Relaxed structures: Si0.8125Ge0.0625Sn0.125/Si0.21875Ge0.78125 on Si0.5Ge0.5(001)

Each layer is strained to the substrate's lattice, and an alloy is one quasirandom cell.

Bulk Si0.8125Ge0.0625Sn0.125, strained in its (001) plane (2 Ge, 26 Si and 4 Sn atoms), relaxed in r2SCAN+rVV10:
32
Lattice="7.8362 0 0 0 7.8362 0 0 0 11.2136" pbc="T T T"
Si 0.139 3.914 0.546
Si 0.056 0.005 0.629
Si 3.766 3.809 0.684
Si 3.874 0.087 0.762
Sn 5.912 3.979 1.996
Ge 5.923 7.791 2.002
Si 1.923 0.031 2.111
Si 1.907 3.882 2.105
Si 1.848 5.876 3.398
Si 1.928 1.956 3.54
Si 6.005 5.976 3.508
Sn 5.876 1.883 3.675
Si 0.038 5.898 4.917
Sn 3.898 5.892 4.918
Si 0.136 1.952 5.038
Si 3.762 1.949 5.056
Si 0.045 0.003 6.326
Si 0.029 3.923 6.307
Si 3.891 3.837 6.437
Si 3.879 0.085 6.456
Si 1.923 0.011 7.737
Si 5.916 0.013 7.692
Si 1.921 3.902 7.738
Si 5.916 3.903 7.691
Si 1.846 5.888 8.986
Si 5.995 5.875 9.012
Si 1.939 1.938 9.105
Ge 5.898 1.958 9.143
Si 0.044 5.891 10.447
Si 0.052 1.943 10.492
Si 3.865 1.933 10.508
Sn 3.884 5.886 10.456

A superlattice of the two layers (39 Ge, 50 Si and 7 Sn atoms), relaxed in r2SCAN:
96
Lattice="7.8362 0 0 0 7.8362 0 0 0 33.7366" pbc="T T T"
Si 0.158 3.878 0.561
Si 3.764 3.947 0.639
Si 0.063 0.032 0.684
Si 3.865 7.799 0.745
Sn 5.906 4.007 1.967
Ge 5.906 7.751 2.004
Si 1.94 0.018 2.128
Si 1.93 3.892 2.1
Si 1.837 5.87 3.409
Si 1.965 1.959 3.528
Si 6.022 5.962 3.527
Sn 5.847 1.888 3.625
Si 0.043 5.893 4.931
Sn 3.9 5.885 4.908
Si 0.127 1.952 4.98
Si 3.772 1.95 5.058
Si 0.045 0.016 6.301
Si 0.029 3.907 6.285
Si 3.883 0.079 6.442
Si 3.894 3.838 6.428
Si 1.921 0.016 7.714
Si 5.92 0.014 7.671
Si 1.92 3.897 7.714
Si 5.919 3.9 7.668
Si 1.841 5.885 8.958
Si 5.998 5.872 8.982
Si 1.939 1.941 9.08
Ge 5.898 1.959 9.116
Si 0.04 5.886 10.418
Sn 3.887 5.883 10.424
Si 0.05 1.948 10.461
Si 3.865 1.937 10.473
Si 0.131 3.913 11.739
Si 0.053 0.006 11.794
Si 3.874 0.093 11.931
Si 3.77 3.805 11.868
Sn 5.906 3.967 13.2
Ge 5.924 7.807 13.165
Si 1.918 0.03 13.264
Si 1.909 3.879 13.282
Si 1.857 5.886 14.554
Si 1.915 1.941 14.702
Si 5.992 5.997 14.666
Sn 5.884 1.866 14.884
Si 0.036 5.918 16.04
Sn 3.894 5.936 16.087
Si 0.156 1.937 16.235
Si 3.736 1.904 16.214
Ge 0.037 3.97 17.474
Ge 3.876 3.833 17.578
Ge 0.065 7.798 17.565
Si 3.854 0.091 17.672
Si 5.875 0.027 18.899
Ge 5.9 3.898 18.918
Ge 1.931 3.969 19.004
Si 1.958 7.803 19.035
Ge 5.863 5.916 20.298
Ge 1.898 1.946 20.377
Ge 5.935 1.924 20.356
Si 1.964 5.903 20.39
Ge 3.918 1.953 21.741
Ge 0.005 5.893 21.74
Si 7.834 1.949 21.798
Ge 3.905 5.889 21.764
Ge 0.024 0.018 23.189
Ge 3.892 0.014 23.203
Ge 3.922 3.91 23.173
Ge 7.83 3.905 23.158
Si 1.953 0.007 24.595
Ge 5.882 0.008 24.596
Ge 1.956 3.912 24.601
Ge 5.878 3.912 24.602
Ge 1.935 1.924 26.021
Ge 5.901 1.955 26.04
Ge 1.962 5.913 25.995
Ge 5.874 5.883 26.01
Si 0.001 1.947 27.427
Ge 3.919 1.923 27.448
Ge 3.921 5.912 27.446
Ge 7.835 5.886 27.425
Ge 7.82 0.026 28.849
Ge 0.005 3.888 28.812
Ge 3.916 3.916 28.836
Si 3.934 0 28.868
Si 5.855 0.003 30.244
Si 1.982 7.824 30.175
Ge 1.956 3.923 30.254
Ge 5.883 3.909 30.259
Si 1.955 5.933 31.541
Ge 1.956 1.891 31.611
Ge 5.887 1.923 31.679
Ge 5.879 5.906 31.66
Si 0.038 1.92 33.018
Ge 0.091 5.911 33.012
Ge 3.825 5.905 33.007
Ge 3.886 1.927 33.096
